Relaxed structures from a DFT study of Cl at the Σ9 (221)[1-10] symmetric tilt grain boundary in fcc Ir

They can include metastable forms and reference structures, such as a clean host or a free molecule. Learned potentials proposed many of the starting structures, and made any amorphous part.

A periodic cell (ClIr151), relaxed in r2SCAN with the first 24 atoms held:
152
Lattice="5.4376 8.1564 0 -5.4376 8.1564 0 0 0 24.9579" pbc="T T T"
Ir -3.399 6.175 0.545
Ir -0.68 6.175 0.545
Ir 2.039 6.175 0.545
Ir -0.68 14.331 0.545
Ir -4.758 8.354 1.165
Ir -2.039 8.355 1.165
Ir 0.68 8.355 1.165
Ir 3.399 8.355 1.165
Ir -0.68 2.534 1.722
Ir -3.399 10.689 1.722
Ir -0.68 10.69 1.722
Ir 2.039 10.69 1.722
Ir -2.039 6.612 23.236
Ir 0.68 6.612 23.236
Ir 3.399 6.612 23.236
Ir 0.68 14.768 23.236
Ir -0.68 4.277 23.792
Ir 2.039 4.277 23.792
Ir -0.68 12.433 23.792
Ir 2.039 12.433 23.792
Ir 0.68 2.096 24.413
Ir -2.039 10.253 24.413
Ir 0.68 10.253 24.413
Ir 3.399 10.253 24.413
Ir -2.04 4.753 2.4
Ir 0.68 4.756 2.401
Ir -2.04 12.909 2.399
Ir 0.679 12.913 2.401
Ir -3.396 7.02 3.054
Ir -0.682 7.02 3.054
Ir 2.039 7.018 3.052
Ir -0.68 15.176 3.052
Ir 0.68 1.138 3.672
Ir -2.04 9.295 3.689
Ir 0.678 9.295 3.672
Ir 3.398 9.293 3.675
Ir -0.679 3.392 4.302
Ir 2.037 3.392 4.301
Ir -0.679 11.549 4.301
Ir 2.037 11.548 4.302
Ir -2.04 5.656 4.969
Ir 0.68 5.659 4.967
Ir 3.397 5.659 4.972
Ir 0.678 13.815 4.967
Ir -3.407 7.937 5.606
Ir -0.672 7.937 5.605
Ir 2.04 7.945 5.594
Ir 4.757 7.945 5.594
Ir 0.682 2.033 6.234
Ir -2.039 10.186 6.225
Ir 0.676 10.189 6.234
Ir 3.398 10.188 6.237
Ir -0.679 4.277 6.87
Ir 2.046 4.272 6.879
Ir -0.687 12.428 6.879
Ir 2.037 12.433 6.87
Ir -2.038 6.573 7.492
Ir 0.676 6.565 7.49
Ir 3.399 6.556 7.498
Ir 0.684 14.721 7.491
Ir -3.4 8.833 8.176
Ir -0.679 8.832 8.175
Ir 2.039 8.831 8.165
Ir 4.757 8.833 8.166
Ir 0.701 2.932 8.803
Ir -2.041 11.081 8.82
Ir 0.656 11.089 8.804
Ir 3.398 11.083 8.79
Ir -3.393 5.214 9.401
Ir -0.686 5.214 9.401
Ir 2.028 5.21 9.391
Ir -0.669 13.367 9.393
Ir 3.398 7.444 10.056
Ir -4.768 7.465 10.082
Ir -2.04 7.472 10.064
Ir 0.688 7.463 10.082
Ir -0.676 1.53 10.748
Ir -3.414 9.68 10.75
Ir 2.036 9.685 10.749
Ir -0.664 9.675 10.754
Ir 0.606 3.846 11.276
Ir -2.04 3.884 11.306
Ir 0.749 12.001 11.274
Ir -3.396 6.053 11.929
Ir -0.686 6.052 11.928
Ir 2.007 6.07 11.92
Ir -0.648 14.229 11.922
Cl -2.036 12.259 11.968
Ir 0.688 1.987 13.018
Ir -2.038 10.127 13
Ir 0.671 10.144 13.018
Ir 3.398 10.138 13.02
Ir -3.397 7.956 13.642
Ir -0.683 7.955 13.642
Ir 2.032 7.968 13.641
Ir 4.764 7.967 13.643
Ir -2.041 5.625 14.201
Ir 0.672 5.634 14.215
Ir 0.684 13.79 14.216
Ir 3.395 5.675 14.279
Ir -0.679 3.405 14.878
Ir 2.03 3.397 14.912
Ir -0.673 11.554 14.912
Ir 2.036 11.56 14.879
Ir 0.685 1.14 15.536
Ir -2.04 9.291 15.547
Ir 0.673 9.297 15.536
Ir 3.398 9.293 15.524
Ir -3.398 7.017 16.164
Ir -0.681 7.018 16.164
Ir 2.035 7.024 16.167
Ir -0.676 15.18 16.168
Ir -2.04 4.761 16.784
Ir 0.677 4.759 16.79
Ir -2.039 12.914 16.8
Ir 0.682 12.916 16.79
Ir -0.682 2.491 17.453
Ir -3.401 10.647 17.467
Ir -0.677 10.646 17.467
Ir 2.042 10.648 17.454
Ir -4.757 8.367 18.088
Ir -2.039 8.365 18.082
Ir 0.678 8.367 18.088
Ir 3.398 8.367 18.084
Ir -3.398 6.118 18.721
Ir -0.681 6.118 18.721
Ir 2.038 6.121 18.723
Ir -0.679 14.277 18.724
Ir -2.039 3.873 19.356
Ir 0.68 3.874 19.36
Ir -2.039 12.031 19.361
Ir 0.68 12.03 19.36
Ir -0.68 1.588 19.983
Ir -3.397 9.746 19.991
Ir -0.682 9.746 19.991
Ir 2.039 9.745 19.983
Ir -4.758 7.477 20.656
Ir -2.04 7.478 20.658
Ir 0.678 7.477 20.656
Ir 3.398 7.476 20.655
Ir -3.398 5.221 21.281
Ir -0.682 5.22 21.281
Ir 2.037 5.221 21.282
Ir -0.68 13.377 21.282
Ir 0.679 2.945 21.904
Ir -2.039 11.102 21.907
Ir 0.68 11.102 21.903
Ir 3.399 11.102 21.902
Ir -3.398 8.835 22.559
Ir -0.679 8.836 22.559
Ir 2.04 8.838 22.555
Ir 4.758 8.838 22.555

A periodic cell (ClIr151), relaxed in r2SCAN with the first 24 atoms held:
152
Lattice="5.4376 8.1564 0 -5.4376 8.1564 0 0 0 24.9579" pbc="T T T"
Ir -3.399 6.175 0.545
Ir -0.68 6.175 0.545
Ir 2.039 6.175 0.545
Ir -0.68 14.331 0.545
Ir -4.758 8.354 1.165
Ir -2.039 8.355 1.165
Ir 0.68 8.355 1.165
Ir 3.399 8.355 1.165
Ir -0.68 2.534 1.722
Ir -3.399 10.689 1.722
Ir -0.68 10.69 1.722
Ir 2.039 10.69 1.722
Ir -2.039 6.612 23.236
Ir 0.68 6.612 23.236
Ir 3.399 6.612 23.236
Ir 0.68 14.768 23.236
Ir -0.68 4.277 23.792
Ir 2.039 4.277 23.792
Ir -0.68 12.433 23.792
Ir 2.039 12.433 23.792
Ir 0.68 2.096 24.413
Ir -2.039 10.253 24.413
Ir 0.68 10.253 24.413
Ir 3.399 10.253 24.413
Ir -2.038 4.758 2.4
Ir 0.679 4.758 2.4
Ir -2.039 12.915 2.398
Ir 0.678 12.916 2.398
Ir -0.68 15.183 3.049
Ir -3.398 7.024 3.052
Ir -0.679 7.025 3.053
Ir 2.039 7.025 3.053
Ir 0.68 1.146 3.673
Ir -2.038 9.302 3.674
Ir 0.679 9.302 3.674
Ir 3.398 9.302 3.673
Ir -0.68 3.401 4.301
Ir 2.037 3.4 4.3
Ir -0.68 11.566 4.306
Ir 2.04 11.557 4.3
Ir -2.04 5.67 4.969
Ir 0.679 5.671 4.969
Ir 3.397 5.673 4.962
Ir 0.68 13.83 4.963
Ir -3.395 7.955 5.598
Ir -0.68 7.955 5.599
Ir 2.037 7.956 5.597
Ir 4.759 7.952 5.594
Ir 0.684 2.045 6.231
Ir -2.035 10.201 6.229
Ir 0.676 10.201 6.229
Ir 3.394 10.201 6.231
Ir -0.68 4.295 6.865
Ir 2.041 4.295 6.866
Ir -0.68 12.45 6.86
Ir 2.035 12.451 6.866
Ir -2.037 6.571 7.497
Ir 0.68 6.571 7.497
Ir 3.398 6.576 7.492
Ir 0.682 14.732 7.493
Ir 4.758 8.86 8.137
Ir -3.392 8.842 8.168
Ir -0.679 8.845 8.169
Ir 2.034 8.842 8.168
Ir 0.684 2.953 8.782
Ir -2.037 11.105 8.796
Ir 0.678 11.106 8.794
Ir 3.394 11.109 8.782
Ir -3.415 5.212 9.441
Ir -0.68 5.218 9.416
Ir 2.056 5.213 9.441
Ir -0.68 13.332 9.394
Ir -4.703 7.519 10.04
Ir 3.346 7.518 10.038
Ir -2.03 7.482 10.065
Ir 0.67 7.484 10.067
Ir -0.681 1.609 10.693
Ir -3.389 9.731 10.748
Ir 2.031 9.728 10.749
Ir -0.679 9.723 10.755
Ir -2.032 3.867 11.305
Ir 0.673 3.867 11.303
Ir -2.044 12.045 11.312
Ir 0.685 12.04 11.309
Cl -0.682 14.972 11.766
Ir -3.343 6.037 11.947
Ir 1.981 6.038 11.947
Ir -0.68 6.065 11.934
Ir 0.676 1.958 13.02
Ir -2.04 10.123 13.024
Ir 0.681 10.124 13.025
Ir 3.402 10.114 13.021
Ir -3.398 7.929 13.661
Ir -0.681 7.95 13.66
Ir 2.037 7.928 13.661
Ir 4.756 7.931 13.735
Ir -2.038 5.604 14.21
Ir 0.675 5.605 14.211
Ir 3.376 5.605 14.241
Ir 0.7 13.764 14.243
Ir -0.681 3.381 14.884
Ir 2.035 3.382 14.884
Ir 2.038 11.539 14.884
Ir -0.681 11.553 14.871
Ir -2.037 9.284 15.545
Ir 0.676 9.283 15.544
Ir 0.681 1.127 15.552
Ir 3.397 9.284 15.552
Ir -3.397 7.003 16.171
Ir -0.68 7.003 16.164
Ir 2.037 7.003 16.171
Ir -0.68 15.129 16.171
Ir -2.037 4.744 16.793
Ir 0.677 4.744 16.793
Ir -2.043 12.894 16.802
Ir 0.682 12.894 16.803
Ir -0.68 2.479 17.462
Ir -3.399 10.637 17.464
Ir -0.681 10.636 17.457
Ir 2.039 10.637 17.464
Ir -4.76 8.349 18.09
Ir 3.398 8.348 18.09
Ir -2.041 8.352 18.086
Ir 0.68 8.352 18.086
Ir -3.398 6.106 18.727
Ir -0.68 6.107 18.724
Ir 2.038 6.106 18.727
Ir -0.68 14.263 18.735
Ir -2.037 3.863 19.363
Ir 0.678 3.863 19.363
Ir -2.038 12.02 19.363
Ir 0.679 12.02 19.364
Ir -0.681 1.577 19.987
Ir -3.398 9.735 19.987
Ir -0.68 9.736 19.988
Ir 2.038 9.736 19.987
Ir -4.758 7.468 20.658
Ir -2.039 7.469 20.656
Ir 0.679 7.469 20.657
Ir 3.397 7.468 20.659
Ir -3.398 5.214 21.285
Ir -0.68 5.214 21.283
Ir 2.038 5.213 21.285
Ir -0.68 13.369 21.286
Ir 0.68 2.94 21.904
Ir -2.041 11.096 21.904
Ir 0.681 11.097 21.904
Ir 3.398 11.096 21.904
Ir -3.398 8.833 22.558
Ir -0.679 8.834 22.556
Ir 2.039 8.834 22.558
Ir 4.759 8.834 22.557

A periodic cell (ClIr151), relaxed in r2SCAN with the first 24 atoms held:
152
Lattice="5.4376 8.1564 0 -5.4376 8.1564 0 0 0 24.9579" pbc="T T T"
Ir -3.399 6.175 0.545
Ir -0.68 6.175 0.545
Ir 2.039 6.175 0.545
Ir -0.68 14.331 0.545
Ir -4.758 8.354 1.165
Ir -2.039 8.355 1.165
Ir 0.68 8.355 1.165
Ir 3.399 8.355 1.165
Ir -0.68 2.534 1.722
Ir -3.399 10.689 1.722
Ir -0.68 10.69 1.722
Ir 2.039 10.69 1.722
Ir -2.039 6.612 23.236
Ir 0.68 6.612 23.236
Ir 3.399 6.612 23.236
Ir 0.68 14.768 23.236
Ir -0.68 4.277 23.792
Ir 2.039 4.277 23.792
Ir -0.68 12.433 23.792
Ir 2.039 12.433 23.792
Ir 0.68 2.096 24.413
Ir -2.039 10.253 24.413
Ir 0.68 10.253 24.413
Ir 3.399 10.253 24.413
Ir -2.039 4.752 2.397
Ir 0.679 4.752 2.396
Ir -2.038 12.909 2.399
Ir 0.678 12.909 2.4
Ir -3.399 7.015 3.053
Ir -0.68 7.014 3.067
Ir 2.041 7.015 3.053
Ir -0.679 15.175 3.051
Ir 0.681 1.134 3.672
Ir -2.039 9.29 3.672
Ir 0.68 9.289 3.672
Ir 3.397 9.291 3.673
Ir -0.68 3.384 4.298
Ir 2.041 3.386 4.296
Ir -0.68 11.543 4.307
Ir 2.037 11.542 4.298
Ir -2.047 5.645 4.969
Ir 0.685 5.645 4.968
Ir 3.4 5.653 4.97
Ir 0.677 13.81 4.97
Ir -3.4 7.938 5.598
Ir -0.679 7.932 5.588
Ir 2.041 7.938 5.598
Ir 4.758 7.938 5.594
Ir 0.683 2.023 6.234
Ir -2.036 10.181 6.24
Ir 0.677 10.181 6.239
Ir 3.397 10.18 6.234
Ir -0.679 4.27 6.864
Ir 2.038 4.274 6.864
Ir -0.68 12.423 6.877
Ir 2.039 12.43 6.864
Ir -2.036 6.55 7.492
Ir 0.678 6.55 7.492
Ir 3.402 6.557 7.494
Ir 0.678 14.713 7.494
Ir -0.68 8.82 8.136
Ir -3.381 8.832 8.178
Ir 2.022 8.831 8.178
Ir 4.758 8.82 8.164
Ir 0.686 2.922 8.776
Ir -2.028 11.06 8.819
Ir 0.668 11.059 8.821
Ir 3.393 11.08 8.777
Ir -3.406 5.201 9.415
Ir -0.681 5.17 9.401
Ir 2.046 5.199 9.414
Ir -0.68 13.32 9.414
Ir -2.074 7.424 10.055
Ir 0.715 7.423 10.053
Ir -4.764 7.452 10.07
Ir 3.406 7.45 10.069
Ir -3.478 9.702 10.729
Ir 2.118 9.704 10.725
Ir -0.68 1.508 10.767
Ir -2.049 3.847 11.283
Ir 0.689 3.847 11.282
Ir -2.037 12.021 11.294
Ir 0.678 12.02 11.292
Cl -0.678 8.874 11.356
Ir -3.41 6.02 11.95
Ir 2.05 6.02 11.949
Ir -0.68 14.192 11.943
Ir -0.68 5.949 11.967
Ir 0.675 2.003 13.034
Ir -2.088 10.245 13.043
Ir 0.731 10.245 13.043
Ir 3.406 10.158 13.034
Ir -3.398 7.98 13.635
Ir 2.037 7.981 13.635
Ir 4.757 7.974 13.638
Ir -0.68 7.972 13.659
Ir -2.045 5.653 14.224
Ir 0.682 5.653 14.224
Ir 3.399 5.656 14.222
Ir 0.676 13.814 14.222
Ir -0.681 3.418 14.896
Ir 2.034 3.423 14.889
Ir -0.68 11.58 14.888
Ir 2.043 11.579 14.89
Ir 0.679 1.149 15.54
Ir -2.042 9.312 15.549
Ir 0.682 9.313 15.549
Ir 3.398 9.305 15.54
Ir -0.681 7.044 16.142
Ir -3.4 7.039 16.163
Ir 2.04 7.039 16.164
Ir -0.68 15.193 16.164
Ir -2.039 4.778 16.788
Ir 0.679 4.777 16.788
Ir -2.04 12.937 16.794
Ir 0.68 12.938 16.794
Ir -0.68 2.506 17.461
Ir -3.4 10.663 17.462
Ir -0.68 10.666 17.459
Ir 2.04 10.663 17.462
Ir -4.759 8.377 18.09
Ir -2.038 8.375 18.089
Ir 0.677 8.375 18.089
Ir 3.398 8.377 18.09
Ir -3.396 6.13 18.723
Ir -0.68 6.131 18.735
Ir 2.036 6.13 18.723
Ir -0.68 14.285 18.723
Ir -2.038 3.883 19.359
Ir 0.679 3.883 19.358
Ir -2.04 12.039 19.36
Ir 0.68 12.039 19.36
Ir -0.68 1.596 19.987
Ir -3.399 9.754 19.987
Ir -0.68 9.754 19.987
Ir 2.039 9.753 19.987
Ir -4.759 7.484 20.657
Ir -2.041 7.485 20.656
Ir 0.68 7.486 20.656
Ir 3.398 7.484 20.656
Ir -3.399 5.227 21.283
Ir -0.68 5.226 21.287
Ir 2.038 5.227 21.283
Ir -0.68 13.382 21.282
Ir 0.68 2.948 21.904
Ir -2.039 11.106 21.904
Ir 0.68 11.106 21.904
Ir 3.398 11.105 21.904
Ir -3.398 8.839 22.557
Ir -0.68 8.84 22.557
Ir 2.039 8.839 22.557
Ir 4.758 8.838 22.558

A periodic cell (ClIr151), relaxed in r2SCAN with the first 24 atoms held:
152
Lattice="5.4376 8.1564 0 -5.4376 8.1564 0 0 0 24.9579" pbc="T T T"
Ir -3.399 6.175 0.545
Ir -0.68 6.175 0.545
Ir 2.039 6.175 0.545
Ir -0.68 14.331 0.545
Ir -4.758 8.354 1.165
Ir -2.039 8.355 1.165
Ir 0.68 8.355 1.165
Ir 3.399 8.355 1.165
Ir -0.68 2.534 1.722
Ir -3.399 10.689 1.722
Ir -0.68 10.69 1.722
Ir 2.039 10.69 1.722
Ir -2.039 6.612 23.236
Ir 0.68 6.612 23.236
Ir 3.399 6.612 23.236
Ir 0.68 14.768 23.236
Ir -0.68 4.277 23.792
Ir 2.039 4.277 23.792
Ir -0.68 12.433 23.792
Ir 2.039 12.433 23.792
Ir 0.68 2.096 24.413
Ir -2.039 10.253 24.413
Ir 0.68 10.253 24.413
Ir 3.399 10.253 24.413
Ir -2.039 4.757 2.401
Ir 0.68 4.756 2.4
Ir -2.04 12.918 2.414
Ir 0.679 12.913 2.4
Ir -3.399 7.022 3.053
Ir -0.679 7.022 3.053
Ir 2.038 7.022 3.051
Ir -0.679 15.179 3.051
Ir 0.679 1.14 3.671
Ir -2.039 9.295 3.674
Ir 0.681 9.297 3.67
Ir 3.398 9.294 3.678
Ir -0.681 3.395 4.299
Ir 2.03 3.39 4.306
Ir -0.671 11.546 4.307
Ir 2.041 11.552 4.299
Ir -2.04 5.664 4.97
Ir 0.68 5.667 4.97
Ir 3.398 5.663 4.955
Ir 0.678 13.823 4.97
Ir -3.398 7.948 5.599
Ir -0.679 7.949 5.598
Ir 2.043 7.948 5.602
Ir 4.756 7.947 5.602
Ir 0.686 2.038 6.23
Ir -2.038 10.203 6.228
Ir 0.674 10.196 6.229
Ir 3.399 10.191 6.229
Ir -0.68 4.285 6.869
Ir 2.043 4.294 6.872
Ir -0.684 12.45 6.871
Ir 2.038 12.442 6.868
Ir -2.038 6.563 7.493
Ir 0.698 6.573 7.505
Ir 3.398 6.571 7.504
Ir 0.663 14.729 7.506
Ir -3.393 8.843 8.16
Ir -0.684 8.843 8.16
Ir 2.029 8.835 8.157
Ir 4.77 8.836 8.157
Ir 0.676 2.939 8.785
Ir -2.039 11.099 8.786
Ir 0.683 11.095 8.785
Ir 3.399 11.061 8.783
Ir -3.396 5.202 9.415
Ir -0.68 5.202 9.416
Ir 2.041 5.22 9.413
Ir -0.681 13.376 9.414
Ir -4.669 7.459 10.036
Ir 0.592 7.459 10.036
Ir -2.038 7.477 10.079
Ir -0.628 1.578 10.719
Ir -3.391 9.71 10.749
Ir -0.686 9.712 10.749
Ir 1.988 9.736 10.719
Cl 3.398 7.768 10.845
Ir -2.038 3.885 11.31
Ir 0.673 3.861 11.306
Ir 0.688 12.018 11.306
Ir -2.039 12.056 11.289
Ir -3.394 6.048 11.938
Ir -0.683 6.049 11.938
Ir 1.989 6.031 11.942
Ir -0.63 14.187 11.943
Ir 0.679 1.967 13.033
Ir -2.038 10.138 13.021
Ir 0.68 10.125 13.033
Ir 3.398 10.157 13.03
Ir -3.4 7.955 13.649
Ir 2.026 7.941 13.704
Ir 4.769 7.941 13.703
Ir -0.681 7.955 13.65
Ir -2.041 5.622 14.216
Ir 0.677 5.621 14.217
Ir 3.397 5.632 14.213
Ir 0.679 13.778 14.218
Ir -0.679 3.392 14.887
Ir 2.039 3.394 14.886
Ir 2.036 11.548 14.888
Ir -0.683 11.55 14.885
Ir -2.04 9.29 15.538
Ir 3.397 9.291 15.547
Ir 0.682 1.132 15.551
Ir 0.676 9.288 15.552
Ir -3.397 7.01 16.164
Ir -0.681 7.01 16.164
Ir 2.04 7.01 16.185
Ir -0.68 15.166 16.184
Ir -2.039 4.753 16.79
Ir 0.678 4.753 16.789
Ir -2.039 12.91 16.788
Ir 0.681 12.91 16.79
Ir -0.679 2.491 17.464
Ir -3.399 10.646 17.461
Ir -0.68 10.646 17.461
Ir 2.038 10.647 17.464
Ir -4.756 8.361 18.092
Ir -2.04 8.361 18.086
Ir 0.677 8.361 18.093
Ir 3.398 8.362 18.092
Ir -3.398 6.115 18.723
Ir -0.68 6.115 18.723
Ir 2.038 6.114 18.728
Ir -0.68 14.271 18.728
Ir -2.039 3.87 19.361
Ir 0.681 3.871 19.362
Ir -2.039 12.029 19.362
Ir 0.678 12.027 19.362
Ir -0.68 1.585 19.988
Ir -3.398 9.743 19.987
Ir -0.681 9.743 19.988
Ir 2.039 9.742 19.988
Ir -4.758 7.474 20.657
Ir -2.039 7.473 20.657
Ir 0.679 7.474 20.657
Ir 3.398 7.473 20.66
Ir -3.399 5.218 21.283
Ir -0.68 5.218 21.282
Ir 2.038 5.217 21.285
Ir -0.68 13.374 21.285
Ir 0.68 2.943 21.905
Ir -2.039 11.101 21.905
Ir 0.68 11.1 21.905
Ir 3.399 11.1 21.905
Ir -3.398 8.836 22.557
Ir -0.68 8.836 22.557
Ir 2.04 8.836 22.557
Ir 4.759 8.835 22.557

A periodic cell (ClIr151), relaxed in r2SCAN with the first 24 atoms held:
152
Lattice="5.4376 8.1564 0 -5.4376 8.1564 0 0 0 24.9579" pbc="T T T"
Ir -3.399 6.175 0.545
Ir -0.68 6.175 0.545
Ir 2.039 6.175 0.545
Ir -0.68 14.331 0.545
Ir -4.758 8.354 1.165
Ir -2.039 8.355 1.165
Ir 0.68 8.355 1.165
Ir 3.399 8.355 1.165
Ir -0.68 2.534 1.722
Ir -3.399 10.689 1.722
Ir -0.68 10.69 1.722
Ir 2.039 10.69 1.722
Ir -2.039 6.612 23.236
Ir 0.68 6.612 23.236
Ir 3.399 6.612 23.236
Ir 0.68 14.768 23.236
Ir -0.68 4.277 23.792
Ir 2.039 4.277 23.792
Ir -0.68 12.433 23.792
Ir 2.039 12.433 23.792
Ir 0.68 2.096 24.413
Ir -2.039 10.253 24.413
Ir 0.68 10.253 24.413
Ir 3.399 10.253 24.413
Ir -2.04 4.753 2.399
Ir 0.678 4.757 2.407
Ir -2.039 12.912 2.4
Ir 0.68 12.913 2.406
Ir -3.398 7.018 3.053
Ir -0.68 7.019 3.052
Ir 2.04 7.018 3.056
Ir -0.679 15.175 3.057
Ir 0.676 1.137 3.677
Ir -2.04 9.291 3.679
Ir 0.684 9.293 3.677
Ir 3.398 9.294 3.677
Ir -0.68 3.387 4.304
Ir 2.036 3.391 4.291
Ir -0.676 11.546 4.291
Ir 2.04 11.543 4.304
Ir -2.039 5.659 4.968
Ir 0.677 5.656 4.978
Ir 3.397 5.66 4.97
Ir 0.683 13.813 4.977
Ir -3.406 7.934 5.591
Ir -0.671 7.935 5.591
Ir 2.045 7.946 5.605
Ir 4.753 7.946 5.606
Ir -2.039 10.132 6.184
Ir 3.398 10.186 6.242
Ir 0.68 2.03 6.254
Ir 0.678 10.185 6.255
Ir -0.696 4.278 6.875
Ir 1.971 4.328 6.875
Ir 2.057 12.434 6.874
Ir -0.609 12.486 6.872
Ir -2.039 6.566 7.507
Ir 0.678 6.565 7.502
Ir 3.4 6.556 7.522
Ir 0.682 14.723 7.503
Ir -3.428 8.79 8.185
Ir -0.649 8.788 8.185
Ir 2.044 8.822 8.186
Ir 4.754 8.823 8.187
Cl -2.044 11.166 8.293
Ir 0.615 2.915 8.836
Ir 0.744 11.074 8.834
Ir 3.399 11.086 8.807
Ir -3.399 5.21 9.431
Ir -0.679 5.21 9.432
Ir 2.021 5.241 9.459
Ir -0.659 13.396 9.457
Ir -4.755 7.474 10.092
Ir -2.039 7.496 10.088
Ir 0.677 7.473 10.092
Ir 3.4 7.474 10.095
Ir -0.682 1.53 10.785
Ir -3.406 9.659 10.797
Ir -0.673 9.658 10.797
Ir 2.04 9.687 10.784
Ir -2.039 3.876 11.315
Ir 0.702 3.864 11.305
Ir 0.659 12.018 11.303
Ir -2.038 12.064 11.338
Ir -3.4 6.043 11.947
Ir -0.68 6.043 11.947
Ir 2.033 6.055 11.953
Ir -0.673 14.212 11.953
Ir 0.684 2 13.041
Ir -2.039 10.152 13.009
Ir 0.675 10.157 13.04
Ir 3.399 10.157 13.039
Ir -3.398 7.967 13.643
Ir -0.681 7.968 13.642
Ir 2.038 7.977 13.645
Ir 4.757 7.978 13.644
Ir -2.042 5.635 14.21
Ir 0.675 5.638 14.214
Ir 3.396 5.641 14.218
Ir 0.68 13.795 14.214
Ir -0.678 3.412 14.89
Ir 2.038 3.415 14.891
Ir -0.681 11.572 14.891
Ir 2.035 11.568 14.891
Ir 0.681 1.144 15.541
Ir -2.04 9.304 15.528
Ir 0.676 9.301 15.541
Ir 3.397 9.303 15.541
Ir -3.398 7.029 16.162
Ir -0.681 7.028 16.162
Ir 2.039 7.028 16.163
Ir -0.68 15.184 16.162
Ir -2.039 4.769 16.789
Ir 0.679 4.771 16.791
Ir -2.04 12.926 16.79
Ir 0.68 12.928 16.791
Ir -0.68 2.499 17.459
Ir -3.399 10.656 17.459
Ir -0.68 10.656 17.458
Ir 2.038 10.656 17.459
Ir -4.759 8.37 18.087
Ir -2.04 8.372 18.084
Ir 0.679 8.37 18.087
Ir 3.398 8.37 18.087
Ir -3.399 6.124 18.721
Ir -0.68 6.125 18.721
Ir 2.039 6.125 18.723
Ir -0.68 14.281 18.724
Ir -2.039 3.878 19.358
Ir 0.679 3.878 19.359
Ir -2.039 12.033 19.358
Ir 0.68 12.034 19.359
Ir -0.68 1.592 19.985
Ir -3.399 9.749 19.986
Ir -0.681 9.749 19.986
Ir 2.039 9.748 19.986
Ir -4.758 7.48 20.657
Ir -2.039 7.48 20.656
Ir 0.679 7.479 20.656
Ir 3.398 7.48 20.657
Ir -3.399 5.223 21.281
Ir -0.681 5.223 21.281
Ir 2.038 5.223 21.282
Ir -0.68 13.379 21.282
Ir 0.68 2.947 21.904
Ir -2.039 11.103 21.903
Ir 0.68 11.103 21.903
Ir 3.399 11.103 21.903
Ir -3.398 8.838 22.557
Ir -0.679 8.838 22.557
Ir 2.04 8.837 22.557
Ir 4.759 8.838 22.556
